Relaxed structures from a DFT study of Sb on P's site at the coherent twin boundary on (111) in GaP (F-43m); a rotation twin

They can include metastable forms, forms that only their symmetry keeps from distorting, and reference structures, such as a clean host or a free molecule. Many lattices were held, and may come from another functional. Learned potentials proposed many of the starting structures, and made any amorphous part.

A periodic cell with the fault and a point defect at one site (144 Ga, 143 P and 1 Sb atoms), relaxed in r2SCAN:
288
Lattice="11.5961 -6.695 0 0 13.3901 0 0 0 37.8991" pbc="T T T"
P 5.792 -3.345 2.34
P 9.663 -3.349 2.344
P 0.001 -0.002 2.347
P 3.868 0 2.343
P 7.732 -0.002 2.35
P 1.935 3.346 2.344
P 5.806 3.349 2.341
P 9.665 3.344 2.344
P 0.001 6.686 2.342
P 3.866 6.693 2.35
P 7.731 6.694 2.343
P 1.933 10.039 2.344
Ga 7.724 -4.461 3.121
Ga 1.936 -1.118 3.131
Ga 5.798 -1.116 3.136
Ga 9.664 -1.119 3.137
Ga 0.001 2.232 3.131
Ga 3.874 2.234 3.121
Ga 7.734 2.231 3.137
Ga 1.934 5.575 3.137
Ga 5.801 5.579 3.136
Ga 9.663 5.576 3.131
Ga 0.001 8.917 3.122
Ga 3.865 8.925 3.136
P 7.715 -4.455 5.482
P 1.934 -1.116 5.495
P 5.795 -1.115 5.504
P 9.663 -1.12 5.505
P 0 2.233 5.495
P 3.881 2.24 5.483
P 7.734 2.233 5.505
P 1.933 5.575 5.505
P 5.801 5.58 5.504
P 9.662 5.579 5.495
P 0 8.909 5.483
P 3.862 8.928 5.504
Ga 9.644 -5.568 6.257
Ga 3.862 -2.23 6.295
Ga 7.727 -2.231 6.29
Ga 1.952 1.127 6.257
Ga 5.801 1.117 6.29
Ga 9.664 1.112 6.291
Ga 0 4.46 6.296
Ga 3.869 4.464 6.29
Ga 7.734 4.465 6.295
Ga 1.932 7.807 6.291
Ga 5.795 7.812 6.29
Ga 0 11.137 6.257
P 9.638 -5.564 8.611
P 1.957 1.132 8.611
P 11.595 4.436 8.611
P 3.86 -2.228 8.665
P 7.726 -2.231 8.657
P 5.799 1.12 8.657
P 9.664 1.114 8.658
P -0.001 4.461 8.665
P 3.868 4.465 8.658
P 7.733 4.467 8.665
P 1.929 7.809 8.658
P 5.795 7.815 8.657
Ga 0 0.002 9.265
Ga 5.794 -3.344 9.458
Ga 9.657 -3.347 9.454
Ga 3.866 0.007 9.454
Ga 7.729 0.001 9.452
Ga 11.595 -0.002 9.458
Ga 1.937 3.348 9.454
Ga 9.666 3.345 9.454
Ga 5.8 3.351 9.458
Ga 3.864 6.697 9.452
Ga 7.728 6.702 9.454
Ga 1.928 10.04 9.454
Sb 11.594 -6.693 11.834
P 5.787 -3.341 11.837
P 9.631 -3.305 11.837
P 3.914 0.008 11.838
P 7.729 0.002 11.832
P 11.594 -0.008 11.838
P 9.641 3.302 11.838
P 1.961 3.391 11.838
P 5.804 3.354 11.838
P 3.863 6.697 11.832
P 7.677 6.703 11.838
P 1.951 9.997 11.838
Ga 3.857 -2.226 12.633
Ga 7.705 -2.209 12.633
Ga 11.594 -2.237 12.633
Ga 5.826 1.127 12.633
Ga 9.654 1.086 12.634
Ga 3.887 4.487 12.634
Ga 7.734 4.469 12.633
Ga 1.938 7.782 12.633
Ga 5.765 7.823 12.633
Ga 9.509 -5.489 12.696
Ga 2.083 1.206 12.696
Ga 11.594 4.29 12.696
P 9.633 -5.56 15.043
P 3.865 -2.23 14.998
P 7.722 -2.227 15.002
P 11.595 -2.229 14.999
P 1.96 1.134 15.043
P 5.802 1.123 15.002
P 9.664 1.111 15.003
P 11.595 4.432 15.043
P 3.871 4.467 15.003
P 7.729 4.465 14.999
P 1.93 7.805 15.002
P 5.791 7.818 15.002
Ga 11.595 -4.456 15.789
Ga 7.708 -4.449 15.823
Ga 1.936 -1.117 15.789
Ga 5.795 -1.108 15.791
Ga 9.658 -1.118 15.791
Ga 3.885 2.246 15.823
Ga 7.735 2.232 15.791
Ga 1.935 5.577 15.791
Ga 5.798 5.587 15.791
Ga 9.657 5.579 15.789
Ga -0.001 8.904 15.823
Ga 3.858 8.927 15.791
P 7.718 -4.454 18.181
P 1.933 -1.115 18.157
P 5.796 -1.112 18.158
P 9.662 -1.117 18.158
P 0 2.234 18.158
P 3.877 2.24 18.181
P 7.733 2.234 18.159
P 1.933 5.578 18.158
P 5.8 5.583 18.158
P 9.662 5.581 18.157
P 0 8.915 18.181
P 3.862 8.929 18.158
Ga 9.662 -3.346 18.949
Ga 0 0.001 18.944
Ga 3.865 0.002 18.95
Ga 7.731 0.002 18.945
Ga 1.933 3.349 18.95
Ga 9.664 3.349 18.95
Ga 3.865 6.696 18.945
Ga 7.731 6.698 18.949
Ga 1.932 10.044 18.95
Ga 5.786 -3.34 18.957
Ga 5.808 3.355 18.958
Ga -0.001 6.685 18.957
P 11.594 -6.692 21.311
P 5.791 -3.342 21.32
P 9.662 -3.344 21.315
P 3.863 0.003 21.315
P 7.729 0.003 21.311
P 11.594 -0.002 21.32
P 1.93 3.351 21.315
P 5.801 3.353 21.321
P 9.661 3.351 21.315
P 3.863 6.698 21.311
P 7.729 6.698 21.315
P 1.931 10.046 21.315
Ga 9.662 -5.576 22.1
Ga 3.86 -2.227 22.107
Ga 7.728 -2.228 22.1
Ga 11.594 -2.232 22.107
Ga 1.93 1.118 22.1
Ga 5.797 1.119 22.1
Ga 9.661 1.118 22.101
Ga 3.863 4.467 22.101
Ga 7.732 4.468 22.107
Ga 11.594 4.467 22.1
Ga 1.931 7.813 22.1
Ga 5.795 7.814 22.1
P 9.662 -5.578 24.466
P 3.862 -2.23 24.47
P 7.728 -2.23 24.466
P 11.594 -2.231 24.47
P 1.93 1.117 24.466
P 5.796 1.117 24.466
P 9.661 1.117 24.466
P 3.863 4.465 24.466
P 7.73 4.466 24.47
P 11.594 4.465 24.466
P 1.931 7.812 24.466
P 5.796 7.812 24.466
Ga 7.729 -4.462 25.252
Ga 11.594 -4.463 25.254
Ga 1.93 -1.114 25.254
Ga 5.796 -1.114 25.253
Ga 9.661 -1.115 25.253
Ga 3.863 2.233 25.252
Ga 7.729 2.233 25.253
Ga 11.594 2.233 25.252
Ga 1.931 5.58 25.253
Ga 5.796 5.581 25.253
Ga 9.662 5.581 25.254
Ga 3.863 8.927 25.253
P 7.73 -4.464 27.616
P 5.797 -1.117 27.617
P 9.662 -1.117 27.617
P -0.001 2.23 27.618
P 3.865 2.231 27.616
P 7.73 2.231 27.617
P 1.932 5.578 27.617
P 5.797 5.578 27.617
P 9.663 5.578 27.618
P -0.001 8.926 27.616
P 3.864 8.925 27.617
P 1.931 12.274 27.618
Ga 9.662 -3.349 28.409
Ga 3.864 -0.001 28.409
Ga 7.73 -0.001 28.409
Ga 1.932 3.346 28.409
Ga 5.797 3.346 28.409
Ga 9.663 3.346 28.409
Ga -0.001 6.694 28.409
Ga 3.864 6.694 28.409
Ga 7.73 6.694 28.409
Ga 1.931 10.041 28.409
Ga 5.797 10.041 28.409
Ga -0.001 13.389 28.411
P 5.8 -3.35 30.786
P 9.665 -3.35 30.786
P 0.002 -0.003 30.787
P 3.867 -0.002 30.786
P 7.733 -0.003 30.786
P 1.935 3.345 30.786
P 5.8 3.345 30.786
P 9.666 3.345 30.786
P 0.002 6.692 30.786
P 3.867 6.693 30.786
P 7.733 6.693 30.786
P 1.934 10.04 30.786
Ga 7.733 -4.466 31.576
Ga 5.8 -1.118 31.575
Ga 9.665 -1.118 31.575
Ga 0.002 2.229 31.575
Ga 3.867 2.229 31.575
Ga 7.733 2.229 31.575
Ga 1.935 5.576 31.575
Ga 5.8 5.577 31.575
Ga 9.666 5.577 31.575
Ga 0.002 8.924 31.576
Ga 3.867 8.924 31.575
Ga 1.935 12.271 31.575
P 5.8 -1.119 33.939
P 9.666 -1.119 33.939
P 0.002 2.228 33.938
P 3.868 2.229 33.939
P 7.734 2.228 33.939
P 1.935 5.576 33.939
P 5.801 5.576 33.939
P 9.667 5.576 33.938
P 0.002 8.923 33.94
P 3.868 8.923 33.938
P 7.733 8.924 33.94
P 1.935 12.271 33.938
Ga 7.733 -2.234 34.726
Ga 1.936 1.113 34.726
Ga 5.801 1.112 34.726
Ga 9.666 1.112 34.726
Ga 0.003 4.459 34.724
Ga 3.868 4.461 34.726
Ga 7.734 4.461 34.724
Ga 1.936 7.807 34.726
Ga 5.8 7.807 34.726
Ga 9.666 7.808 34.726
Ga 0.003 11.155 34.726
Ga 3.867 11.156 34.724
P 9.665 -5.581 37.092
P 7.732 -2.233 37.092
P 1.935 1.113 37.091
P 5.801 1.114 37.092
P 9.665 1.113 37.092
P 0.002 4.459 37.088
P 3.868 4.462 37.092
P 7.735 4.462 37.088
P 1.935 7.807 37.092
P 5.799 7.809 37.092
P 0.002 11.156 37.092
P 3.865 11.157 37.088
Ga 5.797 -3.348 37.875
Ga 9.665 -3.349 37.878
Ga 0.002 -0.002 37.88
Ga 3.868 -0.002 37.877
Ga 7.733 -0.002 37.882
Ga 1.935 3.345 37.878
Ga 5.803 3.347 37.875
Ga 9.665 3.345 37.878
Ga 0.002 6.689 37.876
Ga 3.867 6.693 37.882
Ga 7.732 6.692 37.877
Ga 1.935 10.039 37.878

A periodic cell with the fault and a point defect at one site (144 Ga, 143 P and 1 Sb atoms), relaxed in r2SCAN:
288
Lattice="11.5961 -6.695 0 0 13.3901 0 0 0 37.8991" pbc="T T T"
P 11.594 -6.694 2.34
P 5.795 -3.346 2.348
P 9.648 -3.337 2.326
P 3.866 0.001 2.339
P 7.729 0.003 2.347
P 11.595 -0.001 2.348
P 9.665 3.349 2.347
P 1.933 3.35 2.339
P 5.813 3.358 2.325
P 3.866 6.694 2.347
P 7.732 6.698 2.347
P 1.932 10.026 2.325
Ga 7.729 -4.46 3.135
Ga 11.577 -4.45 3.103
Ga 5.797 -1.114 3.136
Ga 9.66 -1.114 3.135
Ga 3.885 2.245 3.101
Ga 7.733 2.235 3.134
Ga 1.933 5.579 3.135
Ga 5.8 5.582 3.135
Ga 9.664 5.581 3.135
Ga 0 8.926 3.135
Ga 3.864 8.926 3.135
Ga 1.933 12.253 3.102
P 7.732 -4.462 5.503
P 11.569 -4.447 5.458
P 5.802 -1.118 5.505
P 9.664 -1.116 5.503
P 3.893 2.249 5.457
P 7.729 2.233 5.503
P 1.932 5.586 5.505
P 5.797 5.579 5.503
P 9.658 5.578 5.505
P 0 8.929 5.503
P 3.864 8.929 5.503
P 1.932 12.244 5.458
Ga 1.933 1.117 6.096
Ga 3.87 -2.229 6.295
Ga 7.735 -2.233 6.3
Ga 5.799 1.111 6.294
Ga 9.663 1.117 6.288
Ga 0.004 4.468 6.295
Ga 3.861 4.468 6.294
Ga 7.726 4.462 6.3
Ga 11.59 4.466 6.295
Ga 1.933 7.817 6.3
Ga 5.798 7.812 6.288
Ga 9.662 7.807 6.294
P 7.74 -2.237 8.668
P 11.573 -2.186 8.666
Sb 1.933 1.117 8.653
P 5.848 1.113 8.666
P 9.663 1.116 8.655
P 11.568 4.42 8.666
P 3.888 4.509 8.666
P 7.721 4.458 8.668
P 1.932 7.821 8.668
P 5.797 7.811 8.655
P 9.611 7.808 8.666
P 3.893 11.115 8.666
Ga 9.669 -3.351 9.472
Ga 4.016 -0.087 9.523
Ga 7.761 -0.007 9.462
Ga 11.587 0.03 9.463
Ga 5.792 3.344 9.471
Ga 9.641 3.325 9.462
Ga 1.932 3.522 9.523
Ga 11.445 6.608 9.522
Ga 3.874 6.726 9.463
Ga 7.699 6.688 9.462
Ga 1.932 10.049 9.472
Ga 5.82 10.02 9.463
P 5.804 -3.352 11.844
P 7.737 -0.003 11.844
P 11.595 0.007 11.844
P 9.657 3.343 11.844
P 3.866 6.702 11.844
P 7.723 6.692 11.844
P 9.668 -3.351 11.851
P 3.892 -0.016 11.883
P 5.793 3.344 11.85
P 1.932 3.378 11.882
P 11.569 6.679 11.882
P 1.932 10.048 11.851
Ga 7.734 -2.234 12.637
Ga 1.932 1.115 12.61
Ga 9.663 1.116 12.641
Ga 7.727 4.461 12.637
Ga 1.932 7.814 12.637
Ga 5.798 7.811 12.641
Ga 11.588 -2.218 12.655
Ga 5.814 1.115 12.655
Ga 11.587 4.449 12.655
Ga 3.873 4.477 12.655
Ga 9.647 7.81 12.655
Ga 3.873 11.144 12.655
P 7.73 -2.232 15.004
P 11.591 -2.228 15.015
P 1.933 1.115 14.985
P 5.805 1.118 15.015
P 9.664 1.115 15.006
P 3.872 4.467 15.015
P 7.732 4.463 15.003
P 1.933 7.809 15.004
P 5.798 7.81 15.006
P 9.657 7.813 15.015
P -0.001 11.151 15.015
P 3.867 11.15 15.015
Ga 7.727 -4.461 15.799
Ga 1.933 -1.115 15.787
Ga 5.799 -1.116 15.794
Ga 9.658 -1.114 15.799
Ga 0.002 2.23 15.788
Ga 3.863 2.229 15.787
Ga 7.736 2.234 15.799
Ga 1.933 5.579 15.794
Ga 5.803 5.581 15.798
Ga 9.662 5.578 15.794
Ga 0.001 8.921 15.799
Ga 3.865 8.92 15.799
P 7.729 -4.463 18.162
P 1.933 -1.116 18.154
P 5.798 -1.117 18.16
P 9.662 -1.116 18.163
P 0.001 2.23 18.155
P 3.865 2.23 18.154
P 7.733 2.232 18.163
P 1.933 5.578 18.16
P 5.801 5.579 18.162
P 9.664 5.578 18.16
P 0.001 8.924 18.163
P 3.865 8.923 18.163
Ga 5.797 -3.348 18.948
Ga 9.664 -3.349 18.945
Ga 0.001 -0.001 18.944
Ga 3.865 0 18.944
Ga 7.73 0 18.949
Ga 1.933 3.345 18.944
Ga 5.797 3.346 18.945
Ga 9.665 3.347 18.949
Ga 0 6.692 18.948
Ga 3.866 6.692 18.949
Ga 7.732 6.695 18.949
Ga 1.933 10.043 18.945
P 5.798 -3.348 21.313
P 9.664 -3.349 21.311
P 0.001 -0.001 21.309
P 3.866 -0.001 21.31
P 7.731 0 21.313
P 1.933 3.346 21.31
P 5.798 3.347 21.311
P 9.665 3.347 21.313
P 0 6.693 21.313
P 3.866 6.694 21.313
P 7.732 6.695 21.313
P 1.933 10.042 21.311
Ga 9.665 -5.58 22.098
Ga 3.865 -2.232 22.098
Ga 7.731 -2.233 22.098
Ga 1.933 1.115 22.097
Ga 5.797 1.115 22.098
Ga 9.664 1.115 22.099
Ga 0.001 4.461 22.098
Ga 3.865 4.461 22.098
Ga 7.731 4.462 22.098
Ga 1.933 7.81 22.098
Ga 5.798 7.81 22.099
Ga 0.001 11.158 22.098
P 9.664 -5.58 24.463
P 3.866 -2.232 24.463
P 7.731 -2.232 24.463
P 1.933 1.115 24.462
P 5.798 1.116 24.463
P 9.664 1.115 24.464
P 0 4.463 24.463
P 3.866 4.463 24.463
P 7.731 4.463 24.463
P 1.933 7.81 24.464
P 5.798 7.81 24.464
P 0.001 11.158 24.463
Ga 1.933 -1.116 25.25
Ga 5.798 -1.116 25.25
Ga 0.001 2.231 25.249
Ga 3.865 2.231 25.25
Ga 7.731 2.231 25.25
Ga 1.933 5.578 25.25
Ga 9.664 5.579 25.25
Ga 7.732 -4.464 25.25
Ga 9.663 -1.117 25.25
Ga 5.798 5.579 25.25
Ga 0 8.927 25.25
Ga 3.865 8.926 25.25
P 7.731 -4.463 27.614
P 1.933 -1.116 27.613
P 5.798 -1.116 27.614
P 9.664 -1.116 27.614
P 0 2.232 27.613
P 3.866 2.232 27.613
P 7.731 2.232 27.614
P 1.933 5.579 27.614
P 5.798 5.579 27.614
P 9.664 5.579 27.614
P 0 8.926 27.614
P 3.865 8.926 27.614
Ga 5.798 -3.348 28.406
Ga 9.664 -3.348 28.406
Ga 0 0 28.406
Ga 3.865 0 28.405
Ga 7.731 0 28.406
Ga 1.933 3.347 28.405
Ga 5.798 3.347 28.407
Ga 9.664 3.347 28.406
Ga 0 6.695 28.406
Ga 3.866 6.695 28.406
Ga 7.731 6.695 28.406
Ga 1.933 10.042 28.406
P 5.798 -3.347 30.783
P 9.663 -3.347 30.783
P 0.001 0.001 30.782
P 3.865 0.001 30.782
P 7.731 0.001 30.783
P 1.933 3.347 30.782
P 5.799 3.348 30.784
P 9.664 3.348 30.783
P 0 6.695 30.783
P 3.866 6.695 30.783
P 7.731 6.696 30.783
P 1.933 10.042 30.783
Ga 7.731 -4.463 31.572
Ga 1.933 -1.116 31.572
Ga 5.798 -1.115 31.57
Ga 9.663 -1.115 31.572
Ga 0 2.232 31.572
Ga 3.866 2.232 31.572
Ga 7.732 2.232 31.572
Ga 1.933 5.579 31.57
Ga 5.799 5.58 31.572
Ga 9.664 5.58 31.57
Ga 0 8.927 31.572
Ga 3.866 8.926 31.572
P 7.729 -4.462 33.936
P 1.932 -1.115 33.936
P 5.796 -1.114 33.933
P 9.662 -1.114 33.936
P 0 2.233 33.936
P 3.865 2.233 33.936
P 7.732 2.233 33.936
P 1.932 5.578 33.933
P 5.799 5.581 33.936
P 9.665 5.581 33.933
P 0 8.926 33.936
P 3.865 8.926 33.936
Ga 9.662 -5.578 34.721
Ga 3.865 -2.231 34.721
Ga 7.728 -2.229 34.72
Ga 1.933 1.117 34.723
Ga 5.799 1.117 34.721
Ga 9.663 1.117 34.725
Ga -0.001 4.464 34.721
Ga 3.866 4.465 34.721
Ga 7.734 4.466 34.72
Ga 1.933 7.808 34.72
Ga 5.798 7.812 34.725
Ga 0 11.158 34.721
P 9.662 -5.577 37.086
P 3.865 -2.232 37.086
P 7.723 -2.227 37.084
P 11.594 -2.23 37.086
P 1.932 1.117 37.089
P 5.798 1.118 37.086
P 9.663 1.117 37.092
P 3.866 4.465 37.086
P 7.737 4.469 37.084
P 1.932 7.804 37.084
P 5.798 7.812 37.092
P 0 11.158 37.086
Ga 11.594 -6.695 37.874
Ga 5.796 -3.346 37.879
Ga 9.655 -3.342 37.864
Ga 3.866 0 37.874
Ga 7.729 0.003 37.879
Ga 11.595 0 37.879
Ga 9.665 3.349 37.878
Ga 1.932 3.35 37.874
Ga 5.805 3.353 37.863
Ga 3.866 6.695 37.879
Ga 7.731 6.698 37.879
Ga 1.932 10.035 37.863

A periodic cell with the fault and a point defect at one site (144 Ga, 143 P and 1 Sb atoms), relaxed in r2SCAN:
288
Lattice="11.5961 -6.695 0 0 13.3901 0 0 0 37.8991" pbc="T T T"
P 5.797 -3.346 2.347
P 9.664 -3.346 2.348
P 0 0.001 2.348
P 3.866 0.001 2.348
P 7.73 0.002 2.346
P 1.933 3.348 2.348
P 5.799 3.349 2.349
P 9.665 3.349 2.347
P 0 6.695 2.347
P 3.866 6.695 2.347
P 7.732 6.697 2.347
P 1.933 10.043 2.348
Ga 7.73 -4.461 3.133
Ga 1.933 -1.115 3.135
Ga 5.799 -1.115 3.135
Ga 9.662 -1.114 3.133
Ga 0.001 2.233 3.135
Ga 3.866 2.232 3.135
Ga 7.733 2.234 3.133
Ga 1.933 5.58 3.135
Ga 5.8 5.581 3.133
Ga 9.664 5.58 3.135
Ga 0.001 8.926 3.134
Ga 3.865 8.925 3.133
P 7.727 -4.461 5.498
P 1.932 -1.116 5.501
P 5.797 -1.115 5.501
P 9.659 -1.114 5.498
P 0 2.232 5.501
P 3.865 2.232 5.501
P 7.734 2.234 5.498
P 1.932 5.579 5.501
P 5.802 5.581 5.498
P 9.664 5.58 5.501
P 0 8.923 5.498
P 3.865 8.923 5.498
Ga 9.659 -5.576 6.282
Ga 7.729 -2.231 6.29
Ga 11.591 -2.23 6.282
Ga 1.933 1.116 6.292
Ga 5.802 1.119 6.282
Ga 9.663 1.116 6.29
Ga 3.87 4.466 6.282
Ga 7.732 4.465 6.29
Ga 1.933 7.81 6.29
Ga 5.798 7.811 6.29
Ga 0 11.153 6.282
Ga 3.865 11.153 6.282
P 11.587 -2.227 8.644
P 5.806 1.119 8.644
P 3.873 4.468 8.644
P 11.594 4.453 8.644
P 9.653 7.815 8.644
P 3.865 11.148 8.644
P 7.729 -2.232 8.656
P 1.932 1.115 8.656
P 9.663 1.115 8.657
P 7.731 4.463 8.656
P 1.932 7.809 8.656
P 5.797 7.81 8.657
Ga 9.662 -3.348 9.448
Ga 3.882 -0.011 9.419
Ga 5.798 3.347 9.447
Ga 1.932 3.367 9.419
Ga 11.578 6.685 9.419
Ga 1.932 10.041 9.448
Ga 7.731 -0.001 9.451
Ga 9.662 3.346 9.451
Ga -0.001 6.695 9.45
Ga 3.865 6.695 9.451
Ga 7.729 6.694 9.451
Ga 5.798 10.041 9.451
P 9.658 -3.347 11.829
P 3.891 -0.017 11.787
P 7.729 0 11.831
P 11.594 -0.003 11.83
P 5.8 3.348 11.828
P 9.663 3.345 11.831
P 1.931 3.376 11.788
P 3.865 6.692 11.831
P 7.73 6.694 11.831
P 11.568 6.678 11.788
P 1.931 10.036 11.829
P 5.795 10.041 11.83
Ga 1.932 1.114 12.437
Ga 9.661 -5.575 12.623
Ga 7.725 -2.231 12.625
Ga 11.589 -2.236 12.623
Ga 5.798 1.119 12.622
Ga 9.662 1.114 12.621
Ga 3.869 4.46 12.622
Ga 7.733 4.464 12.625
Ga 1.931 7.805 12.625
Ga 5.797 7.809 12.621
Ga 0.003 11.153 12.623
Ga 3.859 11.153 12.623
P 7.722 -2.23 14.992
P 11.567 -2.192 14.994
Sb 1.931 1.113 14.994
P 5.847 1.117 14.993
P 9.662 1.113 14.988
P 11.572 4.415 14.994
P 3.892 4.503 14.993
P 7.736 4.465 14.992
P 1.931 7.8 14.992
P 5.796 7.809 14.988
P 9.611 7.812 14.994
P 3.886 11.111 14.994
Ga 11.442 -4.378 15.849
Ga 5.793 -1.116 15.789
Ga 9.639 -1.098 15.786
Ga 7.759 2.238 15.786
Ga 11.587 2.199 15.786
Ga 4.016 2.317 15.848
Ga 1.931 5.572 15.789
Ga 5.819 5.598 15.786
Ga 9.665 5.579 15.789
Ga 3.87 8.894 15.786
Ga 7.699 8.933 15.786
Ga 1.93 12.096 15.849
P 7.724 -4.461 18.157
P 11.566 -4.449 18.198
P 5.798 -1.119 18.155
P 9.656 -1.117 18.157
P 3.893 2.246 18.197
P 7.734 2.234 18.157
P 1.932 5.578 18.155
P 5.803 5.579 18.157
P 9.661 5.576 18.155
P 0 8.918 18.157
P 3.862 8.918 18.157
P 1.931 12.238 18.198
Ga 3.869 -0.005 18.944
Ga 7.728 0.003 18.946
Ga 11.591 -0.006 18.946
Ga 9.667 3.343 18.946
Ga 1.931 3.351 18.944
Ga 3.868 6.689 18.946
Ga 7.731 6.698 18.946
Ga 11.59 6.69 18.944
Ga 5.791 10.039 18.946
Ga 9.641 -3.338 18.979
Ga 5.818 3.357 18.978
Ga 1.931 10.016 18.979
P 9.651 -3.342 21.337
P 3.865 -0.002 21.312
P 7.728 0.001 21.313
P 11.595 -0.004 21.314
P 1.932 3.347 21.312
P 9.665 3.347 21.314
P 5.809 3.353 21.336
P 3.866 6.691 21.313
P 7.732 6.695 21.313
P 11.595 6.693 21.313
P 1.932 10.028 21.337
P 5.795 10.042 21.314
Ga 7.72 -2.227 22.113
Ga 1.932 1.114 22.099
Ga 5.797 1.115 22.105
Ga 9.663 1.114 22.101
Ga -0.001 4.462 22.105
Ga 3.865 4.462 22.105
Ga 7.74 4.468 22.113
Ga 1.932 7.798 22.113
Ga 5.797 7.809 22.101
Ga 9.662 7.81 22.105
Ga -0.001 11.157 22.105
Ga 3.864 11.157 22.105
P 9.663 -5.58 24.471
P 3.865 -2.232 24.47
P 7.726 -2.23 24.476
P 1.933 1.115 24.466
P 5.798 1.115 24.47
P 9.663 1.115 24.467
P 0 4.463 24.47
P 3.865 4.463 24.47
P 7.735 4.465 24.475
P 1.932 7.805 24.476
P 5.798 7.81 24.467
P -0.001 11.158 24.471
Ga 7.73 -4.464 25.256
Ga 1.933 -1.116 25.255
Ga 5.795 -1.114 25.262
Ga 9.662 -1.116 25.256
Ga 0 2.231 25.255
Ga 3.864 2.231 25.255
Ga 7.731 2.231 25.256
Ga 1.933 5.575 25.262
Ga 5.798 5.58 25.256
Ga 9.665 5.58 25.262
Ga -0.001 8.926 25.256
Ga 3.865 8.925 25.256
P 7.73 -4.463 27.62
P 1.933 -1.115 27.62
P 5.797 -1.115 27.624
P 9.663 -1.115 27.62
P 0 2.232 27.62
P 3.865 2.232 27.62
P 7.731 2.232 27.62
P 1.933 5.578 27.624
P 5.798 5.58 27.62
P 9.664 5.58 27.624
P 0 8.927 27.62
P 3.866 8.927 27.62
Ga 5.798 -3.347 28.414
Ga 9.663 -3.347 28.412
Ga 0.001 0.001 28.415
Ga 3.864 0.001 28.414
Ga 7.73 0.001 28.413
Ga 1.932 3.347 28.414
Ga 5.798 3.348 28.412
Ga 9.663 3.348 28.413
Ga 0 6.696 28.414
Ga 3.865 6.696 28.413
Ga 7.73 6.696 28.413
Ga 1.932 10.043 28.412
P 5.799 -3.346 30.79
P 9.665 -3.346 30.789
P 0.002 0.002 30.791
P 3.866 0.002 30.791
P 7.732 0.002 30.79
P 1.934 3.348 30.791
P 5.799 3.349 30.789
P 9.665 3.349 30.79
P 0.001 6.696 30.79
P 3.867 6.696 30.79
P 7.732 6.697 30.79
P 1.934 10.044 30.789
Ga 7.733 -4.462 31.579
Ga 1.934 -1.115 31.579
Ga 5.799 -1.114 31.579
Ga 9.665 -1.115 31.579
Ga 0.001 2.233 31.579
Ga 3.867 2.233 31.579
Ga 7.732 2.233 31.579
Ga 1.934 5.581 31.579
Ga 5.8 5.581 31.579
Ga 9.665 5.581 31.579
Ga 0.002 8.928 31.579
Ga 3.866 8.928 31.579
P 7.732 -4.462 33.942
P 1.934 -1.114 33.943
P 5.799 -1.114 33.943
P 9.664 -1.114 33.942
P 0.001 2.233 33.943
P 3.866 2.233 33.943
P 7.732 2.233 33.943
P 1.934 5.581 33.943
P 5.799 5.581 33.942
P 9.665 5.581 33.943
P 0.001 8.928 33.943
P 3.866 8.929 33.942
Ga 9.665 -5.577 34.729
Ga 3.866 -2.23 34.729
Ga 7.732 -2.23 34.729
Ga 1.934 1.118 34.729
Ga 5.799 1.117 34.729
Ga 9.664 1.118 34.729
Ga 0.001 4.465 34.729
Ga 3.866 4.465 34.729
Ga 7.732 4.465 34.729
Ga 1.934 7.813 34.729
Ga 5.799 7.812 34.729
Ga 0.001 11.16 34.729
P 9.665 -5.577 37.094
P 3.866 -2.23 37.094
P 7.731 -2.23 37.094
P 1.934 1.118 37.095
P 5.799 1.118 37.094
P 9.664 1.118 37.094
P 0.001 4.465 37.094
P 3.866 4.465 37.094
P 7.732 4.465 37.094
P 1.934 7.813 37.094
P 5.799 7.813 37.094
P 0.001 11.16 37.094
Ga 5.798 -3.346 37.881
Ga 9.664 -3.346 37.882
Ga 0.001 0.002 37.882
Ga 3.866 0.002 37.882
Ga 7.731 0.002 37.881
Ga 1.934 3.349 37.881
Ga 5.799 3.349 37.882
Ga 9.665 3.35 37.881
Ga 0.001 6.696 37.881
Ga 3.866 6.696 37.881
Ga 7.732 6.697 37.881
Ga 1.934 10.044 37.882
